Relaxed point defects in Ba6ZrO8 (Fm-3m)

Each is one defect in a periodic cell, named by the atoms that it adds and removes. Nearby atoms may have rearranged, and its site needn't be the most stable one. Unless it was free, the lattice is the bulk crystal's, which may come from another functional.

Hf in place of one Ba atom (Ba23HfO32Zr4, charge +2), loosely relaxed in r2SCAN:
60
Lattice="0 10.7747 0 -10.7747 0 0 0 0 10.7747" pbc="T T T"
Ba -8.337 2.806 0.023
Ba -2.423 2.806 0.029
O -5.38 3.205 0.015
O -7.535 5.431 0.011
O -3.229 5.431 0.012
O -8.671 0.095 0.085
O -2.095 0.096 0.085
Zr -10.771 10.624 0.067
O -10.766 2.52 0.83
O -5.38 5.27 2.157
O -10.769 10.433 2.169
Ba -5.383 2.535 2.517
Ba -10.767 7.829 2.502
Ba -7.919 5.436 2.716
Ba -2.842 5.428 2.72
O -8.1 8.093 2.684
O -2.663 8.093 2.684
Ba -5.385 8.257 2.669
Ba -8.296 0.05 2.781
Ba -2.468 0.056 2.778
O -8.684 2.788 2.79
O -2.082 2.787 2.789
Hf -10.772 3.112 2.821
O -10.767 5.067 2.957
O -5.382 0.037 3.211
O -10.767 3.075 4.936
O -10.769 7.455 5.236
O -5.382 2.199 5.263
O -8.651 5.387 5.345
O -2.114 5.386 5.345
O -5.382 8.649 5.325
O -7.542 0.046 5.442
Zr -5.382 0.027 5.38
O -3.222 0.048 5.443
Ba -7.95 2.737 5.373
Ba -2.813 2.737 5.364
Zr -10.77 5.412 5.375
Ba -8.096 8.136 5.354
Ba -2.666 8.137 5.363
O -10.768 5.219 7.398
O -5.384 0.002 7.536
Ba -10.767 2.481 7.594
Ba -5.376 7.999 7.968
Ba -0.002 8.213 8.03
O -8.175 2.712 8.086
O -2.589 2.712 8.086
Ba -8.122 5.387 8.09
Ba -2.64 5.395 8.088
O -8.106 8.092 8.071
O -2.659 8.092 8.071
Ba -7.968 0.031 8.174
Ba -2.795 0.021 8.176
Ba -5.385 2.703 8.201
O -5.381 5.335 8.612
O -10.769 0.079 8.694
O -5.383 7.536 10.73
O -10.769 8.606 10.664
Zr -5.382 5.373 10.757
Ba -7.968 8.111 10.767
Ba -2.796 8.111 10.755

Hf in place of one Ba atom (Ba23HfO32Zr4), loosely relaxed in r2SCAN:
60
Lattice="0 10.7747 0 -10.7747 0 0 0 0 10.7747" pbc="T T T"
O -8.626 0.031 0.048
Ba -2.831 2.643 0.048
O -3.208 5.38 0.009
Zr -10.766 10.627 0.033
O -2.121 10.735 0.03
O -0.121 2.149 0.574
O -5.386 5.421 2.129
O -10.731 10.19 2.092
Hf -10.47 3.137 2.251
Ba -0.006 7.673 2.464
O -8.604 2.753 2.635
O -8.097 8.044 2.642
Ba -5.332 8.296 2.591
O -2.938 2.73 2.655
Ba -2.826 5.339 2.744
Ba -7.876 5.443 2.706
O -2.67 8.091 2.653
Ba -2.334 0.096 2.769
Ba -5.427 2.613 2.774
Ba -8.345 10.748 2.772
O -5.448 0.052 3.223
O -0.123 4.81 3.244
O -10.756 7.467 5.155
O -5.447 2.168 5.331
Ba -2.337 2.626 5.292
Ba -8.057 8.08 5.327
Ba -2.683 8.1 5.313
O -5.382 8.628 5.323
Zr -5.389 0.029 5.359
Ba -8.352 2.616 5.415
O -8.625 5.344 5.358
O -2.124 5.364 5.431
O -7.567 10.741 5.425
O -3.229 10.764 5.405
Zr -10.766 5.359 5.536
O -10.734 3.302 5.976
O -5.381 0.065 7.531
O -10.735 5.661 7.58
Ba -5.334 2.803 7.862
Ba -10.765 8.289 7.879
O -8.067 8.128 8.035
Ba -5.35 8.133 8.023
O -2.665 8.135 8.028
Ba -8.048 0.06 8.087
Ba -2.689 0.073 8.064
O -8.097 2.743 8.118
O -2.667 2.733 8.072
Ba -8.036 5.449 8.064
Ba -2.67 5.437 8.082
Ba -0.007 2.92 8.489
O -5.346 5.447 8.58
O -10.754 0.231 8.699
O -10.736 8.583 10.507
Ba -7.878 2.685 10.719
O -5.387 3.25 10.739
O -7.476 5.422 10.74
Zr -5.354 5.421 10.738
O -5.347 7.58 10.713
Ba -8.031 8.097 10.712
Ba -2.678 8.086 10.726

Hf in place of one Ba atom (Ba23HfO32Zr4, charge +1, atomic moments summing to 0.4 μB), relaxed in r2SCAN:
60
Lattice="0 10.7747 0 -10.7747 0 0 0 0 10.7747" pbc="T T T"
O -8.66 0.02 0.023
O -2.108 0.022 0.028
Ba -7.972 2.659 0.014
Ba -2.786 2.659 0.001
O -7.531 5.375 0.014
Zr -5.383 5.382 0.005
O -3.236 5.378 0.014
O -5.38 3.21 0.06
O -10.77 2.569 0.468
O -10.767 10.352 2.053
O -5.381 5.332 2.177
Hf -10.772 3.007 2.387
Ba -10.771 7.76 2.51
O -8.72 2.758 2.631
O -2.055 2.759 2.63
Ba -5.379 8.266 2.633
Ba -7.969 5.374 2.734
Ba -2.79 5.386 2.734
O -8.106 8.052 2.663
O -2.653 8.056 2.661
Ba -8.358 0.019 2.782
Ba -2.397 0.008 2.782
Ba -5.35 2.612 2.773
O -10.77 4.923 2.845
O -5.39 0.084 3.194
O -10.772 7.495 5.194
O -5.387 2.194 5.301
Ba -8.071 8.099 5.341
Ba -2.698 8.098 5.334
O -5.385 8.636 5.331
Zr -5.385 0.026 5.36
Ba -8.36 2.604 5.369
Ba -2.393 2.603 5.379
O -8.656 5.368 5.37
O -2.111 5.362 5.368
O -7.53 10.758 5.406
O -3.238 10.759 5.405
Zr -10.77 5.399 5.587
O -10.766 3.339 5.81
O -5.385 0.056 7.521
O -10.77 5.611 7.592
Ba -5.378 2.757 7.894
Ba -10.767 8.261 7.902
Ba -5.389 8.13 8.027
Ba -8.066 0.045 8.067
Ba -2.701 0.052 8.068
O -8.104 2.722 8.109
O -2.653 2.725 8.106
Ba -8.025 5.421 8.083
Ba -2.739 5.415 8.08
O -8.08 8.104 8.058
O -2.686 8.105 8.056
Ba -10.77 2.878 8.401
O -5.382 5.402 8.627
O -10.772 0.193 8.67
O -10.77 8.567 10.552
Ba -8.023 8.078 10.741
Ba -2.741 8.082 10.746
O -5.382 7.54 10.757
Zr -10.771 10.569 10.765
